Relaxed surfaces of TaN3Be3 (P-6m2)

Miller indices refer to the conventional cell with roughly a = 2.9 Å, c = 7.7 Å. A slab's termination, or an adsorbate's site, needn't be the most stable one. Unless it was free, the lattice is the bulk crystal's, which may come from another functional.

A (0001) slab (6 Be, 6 N and 2 Ta atoms), relaxed in r2SCAN with the first 6 atoms held:
14
Lattice="2.8748 0 0 -1.4374 2.4897 0 0 0 28.7297" pbc="T T F"
Ta 0 0 11.34
N 0 1.66 12.807
Be 1.437 0.83 13.499
Be 0 0 15.231
N 1.437 0.83 15.231
Be 1.437 0.83 16.963
Be 0 0 7.255
N 1.437 0.83 7.486
Be 1.437 0.83 9.102
N 0 1.66 9.961
N 0 1.66 17.681
Ta 0 0 19.164
N 0 1.66 20.805
Be 1.437 0.83 21.159

A (0001) slab (12 Be, 12 N and 4 Ta atoms), relaxed in r2SCAN:
28
Lattice="2.8748 0 0 0 4.9793 0 0 0 30.4616" pbc="T T F"
Be 0 1.05 7.071
N 1.437 1.043 7.458
Be 1.437 0.843 9.038
Be 0 3.189 9.38
N 1.437 4.014 9.822
N 0 1.574 9.914
Ta 0 4.884 11.314
Ta 1.437 2.375 11.362
N 0 1.547 12.813
N 1.437 4.051 12.801
Be 1.437 0.714 13.501
Be 0 3.226 13.497
N 1.437 0.725 15.236
Be 1.437 2.384 15.224
N 0 3.214 15.226
Be 0 4.874 15.237
Be 1.437 0.736 16.964
Be 0 3.204 16.96
N 1.437 4.036 17.648
N 0 1.561 17.661
Ta 1.437 2.394 19.147
Ta 0 4.865 19.099
N 1.437 4.063 20.547
N 0 1.525 20.64
Be 1.437 0.699 21.082
Be 0 3.332 21.424
N 0 3.533 23.003
Be 1.437 3.54 23.39

A (10-10) slab (15 Be, 15 N and 5 Ta atoms), relaxed in r2SCAN with the first 14 atoms held:
35
Lattice="2.8748 0 0 0 7.7808 0 0 0 27.3483" pbc="T T F"
Be 1.437 2.159 11.599
N 1.437 3.89 11.599
Be 1.437 5.622 11.599
Ta 0 0 12.429
Be 0 3.89 12.429
N 1.437 1.466 13.259
N 1.437 6.314 13.259
Be 0 2.159 14.089
N 0 3.89 14.089
Be 0 5.622 14.089
Ta 1.437 0 14.919
Be 1.437 3.89 14.919
N 0 1.466 15.749
N 0 6.314 15.749
Ta 0 0 7.467
N 1.437 1.422 8.098
N 1.437 6.359 8.098
Be 0 2.405 8.472
Be 0 5.376 8.472
N 0 3.89 9.048
Ta 1.437 0 9.942
Be 1.437 3.89 9.869
N 0 1.371 10.839
N 0 6.41 10.839
Be 1.437 2.142 16.537
Be 1.437 5.639 16.537
N 1.437 3.89 16.553
Be 0 3.89 17.307
Ta 0 0 17.454
N 1.437 1.47 18.262
N 1.437 6.311 18.262
Be 0 2.166 18.799
Be 0 5.615 18.799
N 0 3.89 19.029
Be 1.437 3.89 19.797

A (10-13) slab (18 Be, 18 N and 6 Ta atoms), relaxed in r2SCAN with the first 16 atoms held:
42
Lattice="2.8748 0 0 1.4374 10.7855 0 0 0 25.6784" pbc="T T F"
Be 1.437 7.745 11.042
Be 1.437 10.144 11.044
N 2.875 2.257 11.525
Be 1.437 1.183 11.645
N 1.437 6.096 11.76
Ta 1.437 3.889 11.942
N 1.437 8.994 12.241
Be 2.875 6.021 12.838
Be 2.875 8.42 12.84
N 1.437 0.532 13.321
Be 1.437 10.244 13.441
N 2.875 4.372 13.556
Ta 2.875 2.165 13.738
N 2.875 7.27 14.038
Be 1.437 4.297 14.634
Be 1.437 6.696 14.636
N 2.875 5.825 7.904
Be 2.875 0.228 7.958
Be 1.437 4.974 8.133
N 1.437 9.498 8.213
Ta 1.437 7.445 8.382
N 2.875 1.591 8.663
Be 2.875 9.515 9.197
Be 1.437 1.131 9.346
Be 2.875 3.004 9.502
N 1.437 4.024 9.595
N 2.875 7.834 9.991
Ta 2.875 5.639 10.147
N 2.875 10.716 10.48
N 1.437 9.574 15.163
N 1.437 2.646 15.349
Be 2.875 8.521 15.272
Ta 1.437 0.438 15.516
N 1.437 5.598 15.91
Be 2.875 2.449 16.463
Be 2.875 5.043 16.522
Be 1.437 7.058 16.825
N 2.875 0.812 17.036
N 2.875 7.899 16.969
Ta 1.437 9.657 17.36
N 2.875 3.771 17.624
Be 1.437 3.666 18.042

A (10-11) slab (30 Be, 30 N and 10 Ta atoms), relaxed in r2SCAN with the first 24 atoms held:
70
Lattice="5.7496 0 0 1.4374 8.1694 0 0 0 26.8078" pbc="T T F"
N 1.437 2.441 11.402
N 4.312 2.441 11.402
N 2.875 5.002 11.35
N 5.75 5.002 11.35
Be 1.437 4.09 11.93
Be 4.312 4.09 11.93
Be 2.875 2.188 12.192
Be 5.75 2.188 12.192
N 2.875 7.796 12.244
N 5.75 7.796 12.244
Be 2.875 0.033 13.245
Be 5.75 0.033 13.245
Ta 2.875 5.893 13.378
Ta 5.75 5.893 13.378
N 1.437 4.244 13.722
N 4.312 4.244 13.722
N 2.875 1.682 13.773
N 5.75 1.682 13.773
Be 2.875 3.332 14.301
Be 5.75 3.332 14.301
Be 1.437 1.429 14.564
Be 4.312 1.429 14.564
N 1.437 7.037 14.615
N 4.312 7.037 14.615
N 4.313 1.191 7.61
Be 4.315 2.777 7.969
Be 2.719 1.502 8.454
Be 5.908 1.504 8.45
Ta 5.752 7.626 8.533
N 1.435 5.892 8.748
N 4.315 5.901 8.737
Ta 2.874 7.454 8.741
Be 2.867 4.886 8.84
N 2.961 3.204 8.896
N 5.664 3.211 8.895
Be 5.753 4.923 8.85
Be 1.433 2.965 9.706
N 2.898 0.335 9.93
N 5.727 0.335 9.932
Be 4.315 3.075 9.928
Be 1.437 0.794 10.916
Be 4.313 0.772 10.89
Ta 1.427 6.588 10.978
Ta 4.323 6.59 10.977
Be 2.863 7.416 15.611
Be 5.753 7.43 15.602
Ta 1.448 5.147 15.79
Ta 4.313 5.118 15.755
N 1.419 0.901 16.114
N 4.309 0.917 16.121
N 2.878 3.505 16.134
N 5.739 3.502 16.136
Be 1.424 2.559 16.72
Be 4.295 2.589 16.721
Be 2.868 0.646 16.859
Be 5.728 0.612 16.911
N 2.934 6.189 16.941
N 5.735 6.25 17.006
Be 4.309 6.745 17.847
Ta 5.768 4.4 18.199
Ta 2.8 4.469 18.221
N 2.854 0.15 18.435
Be 6.649 6.858 18.448
N 5.693 0.233 18.529
N 1.425 2.689 18.482
N 4.28 2.777 18.527
Be 1.402 0.022 18.815
Be 2.928 1.792 18.763
Be 5.648 1.831 18.808
N 1.362 5.432 19.218
